Relaxed crystal structures

PbTm2S4 (Pnma), relaxed in r2SCAN:
{"group": "Pnma", "cell": {"a": 11.947, "b": 3.918, "c": 14.232}, "sites": [["Pb", "4c", 0.2271, 0.25, 0.1634], ["Tm", "4c", 0.0598, 0.25, 0.3902], ["Tm", "4c", 0.0838, 0.25, 0.8997], ["S", "4c", 0.0883, 0.25, 0.5759], ["S", "4c", 0.2949, 0.25, 0.8321], ["S", "4c", 0.3743, 0.25, 0.5275], ["S", "4c", 0.4803, 0.25, 0.2871]]}

PbHfS3 (Pnma), relaxed in r2SCAN:
{"group": "Pnma", "cell": {"a": 9.18, "b": 3.765, "c": 14.054}, "sites": [["Hf", "4c", 0.1644, 0.25, 0.0491], ["Pb", "4c", 0.4751, 0.75, 0.1735], ["S", "4c", 0.9893, 0.75, 0.1039], ["S", "4c", 0.3275, 0.75, 0.9911], ["S", "4c", 0.2695, 0.25, 0.2131]]}

Tm2S3 (Pnma), relaxed in r2SCAN:
{"group": "Pnma", "cell": {"a": 10.455, "b": 3.794, "c": 10.373}, "sites": [["Tm", "4c", 0.9893, 0.25, 0.3132], ["Tm", "4c", 0.3083, 0.25, 0.5038], ["S", "4c", 0.0463, 0.25, 0.8729], ["S", "4c", 0.8815, 0.25, 0.5558], ["S", "4c", 0.2263, 0.25, 0.1937]]}

BaPb2Tm6S12 (P-6), relaxed in r2SCAN:
{"group": "P-6", "cell": {"a": 12.212, "c": 3.973}, "sites": [["Ba", "1a", 0, 0, 0], ["Pb", "1d", "1/3", "2/3", 0.5], ["Pb", "1e", "2/3", "1/3", 0], ["Tm", "3j", 0.9936, 0.3455, 0], ["Tm", "3k", 0.0081, 0.6537, 0.5], ["S", "3j", 0.1321, 0.6025, 0], ["S", "3k", 0.873, 0.3981, 0.5], ["S", "3j", 0.3089, 0.198, 0], ["S", "3k", 0.7258, 0.8218, 0.5]]}

LiTmS2 (P4/mmm), relaxed in r2SCAN:
{"group": "P4/mmm", "cell": {"a": 3.85, "c": 5.231}, "sites": [["Tm", "1a", 0, 0, 0], ["Li", "1d", 0.5, 0.5, 0.5], ["S", "1c", 0.5, 0.5, 0], ["S", "1b", 0, 0, 0.5]]}

CaTm2S4 (Imma), relaxed in r2SCAN:
{"group": "Imma", "cell": {"a": 7.885, "b": 7.915, "c": 10.923}, "sites": [["Ca", "4a", 0, 0, 0], ["Tm", "4b", 0, 0, 0.5], ["Tm", "4d", 0.25, 0.25, 0.75], ["S", "8h", 0, 0.981, 0.2554], ["S", "8i", 0.2609, 0.25, 0.9972]]}

TmAgS2 (I41md), relaxed in r2SCAN:
{"group": "I4_1md", "cell": {"a": 5.351, "c": 11.871}, "sites": [["Tm", "4a", 0, 0, 0], ["Ag", "4a", 0, 0, 0.4622], ["S", "4a", 0, 0, 0.2293], ["S", "4a", 0, 0, 0.7749]]}

PbPtS3 (Pnma), relaxed in r2SCAN:
{"group": "Pnma", "cell": {"a": 8.18, "b": 3.705, "c": 14.153}, "sites": [["Pt", "4c", 0.163, 0.25, 0.0513], ["Pb", "4c", 0.534, 0.75, 0.1728], ["S", "4c", 0.9879, 0.75, 0.0939], ["S", "4c", 0.332, 0.75, 1.0041], ["S", "4c", 0.2886, 0.25, 0.2032]]}

PbPtS2 (P4bm), relaxed in r2SCAN:
{"group": "P4bm", "cell": {"a": 7.064, "c": 3.55}, "sites": [["Pb", "2a", 0, 0, 0.845], ["Pt", "2b", 0.5, 0, 0.0293], ["S", "4c", 0.1536, 0.6536, 0.5291]]}

PbPtS2 (P4bm), no spin, relaxed in r2SCAN:
{"group": "P4bm", "cell": {"a": 7.067, "c": 3.55}, "sites": [["Pb", "2a", 0, 0, 0.845], ["Pt", "2b", 0.5, 0, 0.03], ["S", "4c", 0.1535, 0.6535, 0.5297]]}

PbPtS2 (P4bm), relaxed in PBEsol:
{"group": "P4bm", "cell": {"a": 6.935, "c": 3.532}, "sites": [["Pb", "2a", 0, 0, 0.845], ["Pt", "2b", 0.5, 0, 0.0013], ["S", "4c", 0.1553, 0.6553, 0.5006]]}

PbPtS2 (Cmc21), relaxed in r2SCAN:
{"group": "Cmc2_1", "cell": {"a": 7.011, "b": 8.54, "c": 6.703}, "sites": [["Pt", "4a", 0, 0.0018, 0], ["Pb", "4a", 0, 0.3387, 0.4154], ["S", "8b", 0.2205, 0.0682, 0.2444]]}

PbPtS2 (P4212), relaxed in r2SCAN:
{"group": "P42_12", "cell": {"a": 7.092, "c": 3.548}, "sites": [["Pt", "2a", 0, 0, 0], ["Pb", "2c", 0, 0.5, 0.7999], ["S", "4f", 0.1527, 0.1527, 0.5]]}

PbAl2S4 (I422), relaxed in PBEsol:
{"group": "I422", "cell": {"a": 7.305, "c": 5.883}, "sites": [["Pb", "2a", 0, 0, 0], ["Al", "4c", 0, 0.5, 0], ["S", "8j", 0.1669, 0.6669, 0.25]]}

TmAl3S6 (I422), relaxed in r2SCAN:
{"group": "I422", "cell": {"a": 7.067, "c": 17.719}, "sites": [["Tm", "4e", 0, 0, 0.1554], ["Al", "4c", 0, 0.5, 0], ["Al", "8f", 0, 0.5, 0.1668], ["S", "16k", 0.1555, 0.3157, 0.0855], ["S", "8j", 0.1719, 0.6719, 0.25]]}
